Relaxed structures: AgNbO3/LaScO3 on GdScO3(001)

Each layer is strained to the substrate's lattice, and an alloy is one ordered cell. In a superlattice, the layers' middles were held while the interfaces relaxed.

A superlattice of the two layers (Ag11La13Nb11O72Sc13), relaxed in r2SCAN:
120
Lattice="5.601 0 0 0 5.601 0 0 0.3625 48.3511" pbc="T T T"
Sc 2.805 2.805 0.025
O 3.987 1.033 0.127
O 4.544 3.914 0.115
Nb 5.591 5.585 0.072
O 0.425 0.054 1.939
Ag 0.02 2.762 1.897
Ag 2.814 5.543 1.911
O 2.385 2.881 2.028
O 4.406 1.626 3.626
O 4.059 4.431 3.64
Nb 2.834 2.653 3.875
Nb 5.59 5.469 3.956
O 1.608 1.257 4.184
O 1.22 4.088 4.193
O 5.236 0.127 5.862
Ag 5.594 2.832 5.872
O 3.155 2.929 5.872
Ag 2.794 5.631 5.881
O 1.271 1.659 7.568
O 1.53 4.459 7.568
Nb 0 0.132 7.817
Nb 2.8 2.932 7.817
O 4.071 1.406 8.066
O 4.33 4.206 8.066
O 0.358 0.165 9.771
Ag 2.805 0.165 9.771
O 2.442 2.965 9.771
Ag 5.597 2.965 9.771
O 4.33 1.725 11.476
O 4.071 4.525 11.476
Nb 0 0.198 11.725
Nb 2.8 2.998 11.725
O 1.53 1.471 11.974
O 1.271 4.272 11.974
Ag 2.796 0.231 13.679
O 5.243 0.231 13.679
Ag 0.004 3.031 13.679
O 3.159 3.031 13.679
O 1.241 1.826 15.359
O 1.555 4.626 15.404
Nb 5.577 0.462 15.628
Nb 2.833 3.255 15.629
O 4.034 1.522 15.873
O 4.359 4.322 15.901
Ag 2.743 0.364 17.547
O 0.343 0.366 17.586
O 2.435 3.049 17.58
Ag 0.076 3.146 17.577
O 4.395 4.319 19.189
O 3.969 1.466 19.382
Nb 2.858 3.3 19.523
Nb 5.577 0.47 19.552
O 1.652 4.742 19.798
O 1.249 1.839 19.891
O 3.206 3.105 21.42
O 5.212 5.712 21.428
La 2.755 0.596 21.675
Ag 5.593 3.275 21.781
O 1.212 1.961 23.155
O 1.801 4.926 23.334
Sc 0.037 0.306 23.584
Sc 2.793 3.174 23.588
O 3.951 1.479 23.865
O 4.429 4.336 24.11
O 0.501 0.507 25.633
La 5.55 2.939 25.635
O 2.296 3.247 25.635
La 2.871 5.752 25.617
O 3.953 1.496 27.279
O 4.476 4.286 27.284
Sc 0.004 0.356 27.698
Sc 2.811 3.155 27.698
O 1.151 2.016 28.132
O 1.671 4.822 28.108
La 2.741 0.571 29.755
O 3.322 3.02 29.766
La 0.063 3.371 29.755
O 5.086 5.819 29.764
O 1.139 2.027 31.4
O 1.662 4.828 31.4
Sc 0 0.363 31.825
Sc 2.8 3.163 31.825
O 3.939 1.498 32.25
O 4.462 4.299 32.25
O 0.519 0.502 33.891
La 5.54 2.951 33.891
O 2.281 3.303 33.891
La 2.862 5.752 33.891
O 3.939 1.498 35.531
O 4.462 4.299 35.531
Sc 0 0.363 35.956
Sc 2.8 3.163 35.956
O 1.139 2.027 36.382
O 1.662 4.828 36.382
La 2.739 0.574 38.022
O 3.32 3.023 38.022
La 0.061 3.375 38.022
O 5.082 5.824 38.022
O 1.134 2.026 39.669
O 1.665 4.827 39.668
Sc 5.597 0.357 40.081
Sc 2.803 3.157 40.082
O 3.935 1.489 40.515
O 4.465 4.289 40.516
O 0.508 0.488 42.147
O 2.289 3.29 42.146
La 2.854 5.738 42.149
La 5.544 2.938 42.152
O 3.922 1.457 43.819
O 4.48 4.259 43.832
Sc 0.01 0.342 44.203
Sc 2.788 3.141 44.211
O 1.126 2.012 44.601
O 1.67 4.817 44.599
La 2.76 0.537 46.251
O 3.262 3.017 46.271
La 0.022 3.334 46.254
O 5.139 5.836 46.292
O 1.194 1.822 47.842
O 1.525 4.716 47.818
